Relaxed structures from a DFT study of O on As's site at the As core of the 30° Shockley partial in GaAs (F-43m)

They can include metastable forms and reference structures, such as a clean host or a free molecule. Learned potentials proposed many of the starting structures, and made any amorphous part.

The defect in the dipole's cell (As287Ga288O), relaxed in r2SCAN:
576
Lattice="21.4436 -19.6645 0.9696 20.3312 19.6645 -0.8532 0 0 16.0337" pbc="T T T"
As 12.493 9.395 -0.365
Ga 28.726 10.259 -0.278
As 17.18 6.12 -0.191
As 24.15 6.128 -0.154
Ga 19.502 6.935 -0.155
Ga 26.456 6.95 -0.204
As 19.487 9.391 -0.167
As 26.431 9.406 -0.206
Ga 14.825 10.206 -0.237
Ga 21.805 10.21 -0.159
As 14.857 12.67 -0.208
Ga 17.225 3.665 -0.123
Ga 24.212 3.673 -0.1
As 21.819 12.666 -0.122
Ga 17.189 13.483 -0.134
Ga 24.133 13.49 -0.149
As 24.172 15.943 -0.074
As 17.26 15.942 -0.046
Ga 19.594 16.774 -0.02
As 12.797 -0.434 0.122
Ga 15.087 0.381 0.08
Ga 26.86 -2.86 0.233
Ga 12.942 -2.87 0.274
As 31.645 -3.587 0.393
Ga 10.697 -6.139 0.535
Ga 31.625 -6.071 0.492
As 8.396 -6.966 0.607
As 10.665 -3.698 0.551
Ga 6.144 -2.881 0.702
Ga 34.002 -2.809 0.86
As 6.367 -0.434 0.869
Ga 4.081 0.412 1.005
As 41.242 -0.427 1.104
Ga 38.95 0.411 1.164
As 4.259 2.869 1.208
As 34.168 -0.367 1.284
Ga 6.628 3.629 1.28
As 6.657 6.102 1.379
Ga 34.49 3.752 1.506
As 34.526 6.196 1.539
Ga 8.99 6.917 1.542
Ga 11.329 10.247 1.611
As 11.284 2.664 1.654
As 32.191 2.996 1.676
As 13.64 6.05 1.709
Ga 29.907 7.007 1.674
As 29.889 9.448 1.697
Ga 13.644 3.556 1.777
Ga 27.677 3.682 1.849
As 27.62 6.14 1.79
Ga 15.974 6.897 1.795
Ga 22.99 6.944 1.85
As 15.983 9.369 1.779
As 22.97 9.401 1.841
Ga 18.311 10.194 1.833
Ga 25.282 10.231 1.806
As 25.293 12.691 1.841
As 18.416 2.851 1.899
As 25.378 2.856 1.907
Ga 20.731 3.668 1.914
As 20.675 6.123 1.856
As 18.338 12.657 1.871
Ga 20.661 13.48 1.89
As 23.211 -0.422 2.042
As 30.044 -0.409 1.952
Ga 11.221 0.156 1.999
Ga 25.514 0.402 2.005
As 20.724 15.939 1.976
Ga 23.047 16.77 1.956
As 16.241 -0.423 2.1
Ga 18.543 0.401 2.058
As 18.74 -16.79 2.21
Ga 21.055 -15.963 2.175
As 21.039 -3.688 2.184
Ga 16.382 -2.873 2.21
Ga 23.352 -2.875 2.187
As 21.114 -13.507 2.253
Ga 16.5 -12.667 2.313
Ga 23.437 -12.692 2.261
As 16.503 -10.217 2.336
As 23.455 -10.234 2.288
Ga 18.813 -9.406 2.29
Ga 25.782 -9.425 2.331
As 18.788 -6.953 2.271
As 25.771 -6.965 2.303
Ga 21.101 -6.141 2.254
As 14.085 -3.688 2.293
As 28.053 -3.681 2.281
Ga 30.373 -2.823 2.318
Ga 14.149 -6.136 2.352
Ga 28.096 -6.139 2.374
Ga 32.172 0.655 2.379
As 30.452 -10.267 2.477
Ga 11.868 -9.41 2.468
As 11.85 -6.964 2.502
As 32.795 -6.939 2.531
Ga 9.527 -2.669 2.535
Ga 7.271 -6.131 2.627
O 9.519 -0.708 2.591
As 7.278 -3.665 2.693
Ga 35.136 -6.154 2.753
As 35.194 -3.693 2.843
Ga 7.797 0.204 2.823
Ga 37.551 -2.892 2.934
As 2.882 -0.432 2.963
Ga 0.59 0.416 3.027
As 37.798 -0.437 3.148
Ga 35.513 0.367 3.25
As 7.853 2.709 3.261
As 35.62 2.858 3.462
Ga 10.161 3.581 3.596
As 10.164 6.064 3.581
Ga 33.376 7.002 3.562
As 12.494 9.393 3.64
Ga 31.084 3.851 3.69
As 31.049 6.266 3.681
Ga 12.488 6.914 3.686
Ga 28.733 10.234 3.721
As 14.885 2.825 3.825
As 28.84 2.862 3.841
As 17.17 6.107 3.816
Ga 26.46 6.952 3.799
As 19.482 9.384 3.839
As 26.43 9.404 3.799
Ga 14.822 10.21 3.769
Ga 21.801 10.205 3.847
As 14.848 12.676 3.801
As 21.908 2.85 3.926
Ga 17.217 3.65 3.878
Ga 24.212 3.669 3.905
As 24.154 6.125 3.851
Ga 19.494 6.926 3.85
As 21.817 12.663 3.884
Ga 17.18 13.484 3.876
Ga 24.132 13.486 3.86
As 24.176 15.942 3.943
As 19.749 -0.421 4.05
Ga 14.948 0.378 4.035
Ga 22.046 0.398 4.034
Ga 28.913 0.38 3.976
As 17.241 15.943 3.972
Ga 19.571 16.773 3.99
As 12.597 -0.463 4.092
As 26.626 -0.423 4.052
As 22.203 -16.786 4.172
Ga 17.583 -15.964 4.23
Ga 24.537 -15.966 4.179
As 17.567 -3.692 4.208
As 24.531 -3.695 4.214
Ga 19.868 -2.873 4.176
Ga 26.849 -2.869 4.249
As 17.643 -13.505 4.3
As 24.596 -13.508 4.267
Ga 19.955 -12.686 4.263
Ga 26.933 -12.704 4.329
As 19.968 -10.229 4.291
As 26.957 -10.238 4.349
Ga 22.286 -9.416 4.288
As 15.324 -6.959 4.336
As 22.268 -6.96 4.267
Ga 24.589 -6.151 4.291
Ga 17.628 -6.142 4.277
Ga 12.92 -2.881 4.309
As 13.044 -10.226 4.438
Ga 15.347 -9.406 4.35
As 29.3 -6.939 4.404
As 31.661 -3.585 4.397
Ga 29.289 -9.415 4.453
Ga 10.66 -6.115 4.493
Ga 31.631 -6.071 4.497
As 10.615 -3.639 4.52
As 8.382 -6.983 4.613
Ga 6.156 -2.894 4.75
As 6.443 -0.447 4.834
Ga 34.041 -2.847 4.852
Ga 4.117 0.409 4.934
Ga 32.255 0.65 4.863
As 41.177 -0.426 5.12
Ga 38.884 0.413 5.201
As 4.265 2.863 5.202
Ga 6.631 3.619 5.246
As 34.381 -0.431 5.279
As 6.659 6.098 5.353
Ga 34.51 3.757 5.483
As 34.533 6.198 5.546
Ga 8.989 6.916 5.547
As 32.227 2.976 5.64
Ga 11.328 10.246 5.617
As 11.377 2.768 5.696
As 13.67 6.102 5.724
Ga 29.901 7.01 5.712
As 29.887 9.447 5.716
Ga 13.705 3.635 5.803
Ga 27.668 3.684 5.827
As 27.614 6.141 5.798
Ga 15.999 6.925 5.806
As 15.994 9.388 5.784
As 22.955 9.383 5.848
Ga 18.32 10.202 5.84
Ga 25.265 10.196 5.816
As 30.24 -0.352 5.947
As 18.418 2.849 5.9
As 25.371 2.854 5.915
Ga 20.732 3.662 5.917
As 20.671 6.116 5.861
Ga 22.984 6.93 5.854
As 25.256 12.644 5.854
As 18.343 12.661 5.875
Ga 20.663 13.483 5.895
As 16.25 -0.427 6.017
Ga 18.552 0.398 6.015
Ga 25.479 0.4 6.041
As 20.717 15.941 5.977
Ga 23.032 16.78 5.958
As 23.188 -0.426 6.065
As 18.724 -16.787 6.222
Ga 21.043 -15.96 6.184
As 21.036 -3.689 6.196
Ga 16.401 -2.874 6.201
Ga 23.348 -2.877 6.197
Ga 11.606 0.347 6.215
As 21.107 -13.503 6.261
Ga 16.505 -12.665 6.318
Ga 23.43 -12.684 6.267
As 16.504 -10.217 6.347
As 23.454 -10.227 6.296
Ga 18.813 -9.407 6.301
Ga 25.783 -9.416 6.339
As 18.788 -6.955 6.284
As 25.778 -6.954 6.311
Ga 14.159 -6.163 6.345
Ga 21.1 -6.143 6.265
As 14.115 -3.716 6.279
As 28.075 -3.661 6.285
Ga 30.402 -2.786 6.316
Ga 11.873 -9.431 6.445
As 11.858 -6.99 6.441
Ga 28.106 -6.125 6.38
As 30.451 -10.269 6.483
As 32.791 -6.939 6.541
Ga 7.228 -6.213 6.645
Ga 9.527 -3.011 6.646
As 7.227 -3.779 6.728
Ga 35.13 -6.153 6.771
As 35.178 -3.691 6.877
As 2.887 -0.419 6.915
Ga 37.529 -2.879 6.954
Ga 0.597 0.417 6.992
Ga 7.349 0.415 6.964
As 37.713 -0.418 7.199
As 9.514 -0.622 7.267
Ga 35.415 0.447 7.338
As 7.766 2.836 7.298
As 35.599 2.907 7.484
Ga 10.155 3.592 7.618
As 10.155 6.075 7.594
Ga 33.371 6.999 7.571
As 12.494 9.403 7.65
Ga 31.085 3.731 7.678
As 31.068 6.183 7.681
Ga 12.486 6.927 7.698
Ga 28.722 10.224 7.735
As 14.942 2.846 7.837
As 28.811 2.885 7.84
As 17.19 6.128 7.825
Ga 26.453 6.936 7.811
As 19.486 9.392 7.849
As 26.424 9.387 7.809
Ga 14.827 10.211 7.777
As 14.856 12.673 7.807
Ga 28.996 0.439 7.912
As 21.904 2.848 7.936
Ga 17.252 3.675 7.889
Ga 24.21 3.667 7.914
As 24.146 6.12 7.861
Ga 19.509 6.937 7.86
Ga 21.802 10.204 7.857
As 21.805 12.66 7.894
Ga 17.187 13.485 7.881
Ga 24.115 13.476 7.87
As 24.139 15.93 7.947
As 26.694 -0.411 8.031
Ga 15.203 0.404 8.048
Ga 22.012 0.394 8.047
As 17.252 15.943 7.97
Ga 19.581 16.776 7.997
As 12.959 -0.463 8.111
As 19.709 -0.419 8.056
As 22.201 -16.787 8.171
Ga 17.58 -15.957 8.245
Ga 24.534 -15.962 8.179
As 17.559 -3.688 8.217
As 24.538 -3.687 8.221
Ga 19.862 -2.871 8.186
Ga 26.859 -2.86 8.25
As 17.639 -13.5 8.313
As 24.594 -13.506 8.265
Ga 19.952 -12.683 8.274
Ga 26.935 -12.716 8.321
As 19.969 -10.227 8.302
As 26.958 -10.245 8.349
Ga 22.287 -9.412 8.297
As 15.314 -6.964 8.349
As 22.272 -6.956 8.277
Ga 17.619 -6.141 8.286
Ga 24.593 -6.143 8.298
Ga 12.987 -2.921 8.298
As 13.027 -10.217 8.45
Ga 15.339 -9.413 8.362
As 29.296 -6.939 8.412
As 31.645 -3.586 8.409
Ga 29.287 -9.415 8.459
Ga 10.732 -6.303 8.5
Ga 31.626 -6.07 8.507
As 10.758 -3.897 8.51
As 8.394 -7.01 8.621
Ga 6.104 -2.905 8.745
Ga 34.003 -2.808 8.876
As 6.143 -0.433 8.892
Ga 3.909 0.439 8.991
As 41.227 -0.424 9.114
Ga 38.938 0.411 9.178
As 4.226 2.882 9.222
As 34.172 -0.365 9.303
Ga 6.591 3.681 9.287
As 6.641 6.14 9.382
Ga 34.489 3.757 9.528
As 34.522 6.202 9.565
Ga 8.986 6.93 9.561
Ga 11.33 10.253 9.627
As 11.428 2.811 9.683
As 32.191 2.998 9.696
As 13.688 6.129 9.728
Ga 29.906 6.999 9.693
As 29.891 9.436 9.717
As 9.588 -0.622 9.792
Ga 13.743 3.67 9.802
As 27.618 6.135 9.808
Ga 16.014 6.943 9.815
As 16 9.401 9.796
Ga 25.27 10.204 9.822
As 18.43 2.855 9.917
As 25.375 2.854 9.925
Ga 20.739 3.669 9.93
Ga 27.674 3.678 9.867
As 20.677 6.122 9.873
Ga 22.988 6.936 9.867
As 22.961 9.389 9.858
Ga 18.324 10.211 9.851
As 18.341 12.669 9.889
As 25.267 12.654 9.854
Ga 20.66 13.486 9.909
As 30.045 -0.407 9.97
Ga 11.778 0.395 10.047
Ga 25.507 0.4 10.023
As 20.711 15.943 9.994
Ga 23.027 16.774 9.976
As 16.291 -0.419 10.101
As 23.202 -0.422 10.06
Ga 18.579 0.404 10.067
As 18.732 -16.789 10.225
Ga 21.046 -15.959 10.189
As 21.037 -3.686 10.203
Ga 16.411 -2.872 10.224
Ga 23.351 -2.874 10.205
As 21.11 -13.504 10.268
Ga 16.499 -12.667 10.333
Ga 23.433 -12.687 10.275
As 23.453 -10.23 10.303
Ga 18.811 -9.406 10.31
Ga 25.781 -9.422 10.342
As 18.786 -6.952 10.292
As 25.77 -6.962 10.318
Ga 21.099 -6.141 10.273
As 14.123 -3.711 10.312
As 28.052 -3.68 10.297
Ga 30.374 -2.822 10.335
As 16.5 -10.217 10.358
Ga 14.159 -6.161 10.366
Ga 28.096 -6.138 10.39
Ga 9.567 -3.007 10.44
Ga 32.174 0.656 10.397
As 30.451 -10.257 10.492
Ga 11.878 -9.438 10.491
As 11.866 -7.001 10.522
As 32.796 -6.934 10.548
Ga 7.24 -6.197 10.639
As 7.257 -3.756 10.692
Ga 35.137 -6.151 10.771
Ga 7.499 0.407 10.775
As 35.195 -3.691 10.861
Ga 37.551 -2.889 10.955
As 2.825 -0.426 10.993
Ga 0.548 0.419 11.053
As 37.805 -0.435 11.173
Ga 35.517 0.368 11.272
As 7.806 2.825 11.274
As 35.62 2.859 11.481
Ga 10.182 3.596 11.617
As 10.164 6.079 11.594
Ga 33.373 7.013 11.593
Ga 31.083 3.852 11.71
As 31.048 6.268 11.703
Ga 12.493 6.932 11.707
As 12.496 9.408 11.659
Ga 28.736 10.234 11.74
As 14.929 2.856 11.849
As 17.189 6.127 11.835
Ga 26.461 6.952 11.818
As 26.432 9.403 11.816
Ga 14.827 10.22 11.788
As 14.851 12.685 11.82
As 21.907 2.852 11.948
As 28.839 2.864 11.86
Ga 17.247 3.672 11.901
Ga 24.211 3.67 11.925
As 24.155 6.125 11.87
Ga 19.508 6.938 11.87
As 19.49 9.395 11.857
Ga 21.807 10.211 11.866
As 21.821 12.668 11.901
Ga 17.183 13.489 11.897
Ga 24.135 13.49 11.875
As 24.187 15.946 11.945
Ga 28.911 0.381 11.993
As 17.243 15.947 11.993
Ga 19.574 16.777 12.015
As 12.793 -0.437 12.127
As 19.743 -0.417 12.083
As 26.623 -0.422 12.069
Ga 15.086 0.409 12.074
Ga 22.042 0.399 12.059
As 22.186 -16.784 12.188
Ga 17.584 -15.964 12.25
Ga 24.515 -15.954 12.198
As 17.569 -3.687 12.235
As 24.529 -3.696 12.233
Ga 19.87 -2.87 12.199
As 17.643 -13.505 12.32
As 24.588 -13.499 12.283
Ga 19.956 -12.686 12.283
Ga 26.922 -12.686 12.345
As 19.968 -10.229 12.311
Ga 22.287 -9.416 12.307
As 22.267 -6.959 12.286
Ga 24.589 -6.152 12.309
Ga 17.625 -6.139 12.299
Ga 12.94 -2.887 12.296
Ga 26.847 -2.868 12.267
As 26.954 -10.225 12.364
Ga 15.344 -9.404 12.375
As 15.32 -6.957 12.366
As 29.301 -6.935 12.421
As 31.662 -3.584 12.415
As 13.037 -10.211 12.482
Ga 29.289 -9.41 12.471
Ga 10.681 -6.128 12.512
Ga 31.632 -6.069 12.515
As 10.645 -3.667 12.519
As 8.393 -6.986 12.626
Ga 6.174 -2.894 12.738
As 6.394 -0.436 12.821
Ga 34.043 -2.846 12.871
Ga 32.256 0.65 12.882
Ga 4.092 0.413 12.95
As 41.186 -0.424 13.167
Ga 38.891 0.412 13.234
As 4.25 2.871 13.211
As 34.383 -0.431 13.298
Ga 6.598 3.674 13.268
As 6.65 6.135 13.375
Ga 34.511 3.758 13.504
As 34.534 6.2 13.568
Ga 8.991 6.924 13.566
Ga 11.329 10.25 13.638
As 11.395 2.805 13.692
As 32.229 2.976 13.658
As 13.68 6.12 13.74
Ga 29.902 7.022 13.733
As 29.887 9.461 13.742
Ga 13.713 3.657 13.813
Ga 27.668 3.689 13.846
As 27.616 6.147 13.818
Ga 16.006 6.938 13.822
As 16 9.398 13.802
Ga 25.273 10.212 13.832
As 18.42 2.853 13.929
As 25.372 2.857 13.935
Ga 20.734 3.666 13.941
As 20.675 6.122 13.882
Ga 22.988 6.937 13.874
As 22.963 9.392 13.866
Ga 18.326 10.21 13.858
As 18.351 12.668 13.895
As 25.274 12.663 13.866
Ga 20.673 13.49 13.914
As 30.24 -0.352 13.963
As 20.737 15.948 13.994
Ga 23.059 16.786 13.972
As 16.249 -0.418 14.098
As 23.185 -0.424 14.088
Ga 11.574 0.368 14.092
Ga 18.551 0.402 14.065
Ga 25.477 0.402 14.061
As 18.726 -16.788 14.242
Ga 21.044 -15.961 14.208
As 21.035 -3.688 14.218
Ga 16.39 -2.867 14.224
Ga 23.347 -2.877 14.218
As 21.11 -13.504 14.282
Ga 16.506 -12.663 14.339
Ga 23.433 -12.685 14.292
As 23.456 -10.227 14.316
Ga 18.813 -9.405 14.32
As 18.786 -6.952 14.305
As 25.779 -6.956 14.33
Ga 21.099 -6.142 14.284
As 14.098 -3.695 14.304
As 28.075 -3.661 14.302
Ga 30.402 -2.786 14.334
As 16.503 -10.213 14.369
Ga 25.785 -9.418 14.362
Ga 14.147 -6.141 14.369
Ga 28.107 -6.125 14.398
As 30.452 -10.262 14.5
Ga 11.861 -9.382 14.49
As 11.835 -6.928 14.512
As 32.792 -6.936 14.56
Ga 9.542 -2.844 14.596
Ga 7.246 -6.175 14.65
As 7.271 -3.74 14.718
Ga 35.132 -6.151 14.792
As 35.18 -3.69 14.897
Ga 7.497 0.403 14.88
Ga 37.531 -2.88 14.975
As 2.951 -0.417 14.973
Ga 0.644 0.412 15.036
As 9.653 -0.519 15.198
As 37.715 -0.419 15.225
As 7.75 2.84 15.278
Ga 35.417 0.444 15.357
As 35.603 2.904 15.5
Ga 10.12 3.574 15.615
As 10.152 6.063 15.605
Ga 33.369 7.008 15.589
Ga 31.086 3.734 15.694
As 31.069 6.187 15.698
Ga 12.478 6.916 15.716
Ga 28.998 0.441 15.928
As 14.911 2.828 15.853
As 28.813 2.887 15.857
As 26.696 -0.41 16.047
As 21.905 2.851 15.957
As 19.708 -0.418 16.093
Ga 22.013 0.396 16.074
As 22.213 -16.788 16.193
Ga 24.546 -15.97 16.204
As 17.549 -3.684 16.241
As 24.54 -3.688 16.239
Ga 19.854 -2.87 16.207
Ga 17.584 -15.959 16.265
As 17.643 -13.501 16.33
As 24.6 -13.512 16.29
Ga 19.956 -12.684 16.294
As 19.972 -10.228 16.319
Ga 22.29 -9.413 16.316
As 22.274 -6.957 16.294
Ga 17.614 -6.137 16.305
Ga 24.595 -6.145 16.317
Ga 26.94 -12.721 16.36
As 26.96 -10.249 16.377
Ga 15.336 -9.401 16.381
As 15.306 -6.95 16.371
As 29.296 -6.94 16.431
As 13.024 -10.204 16.472
Ga 29.288 -9.417 16.48
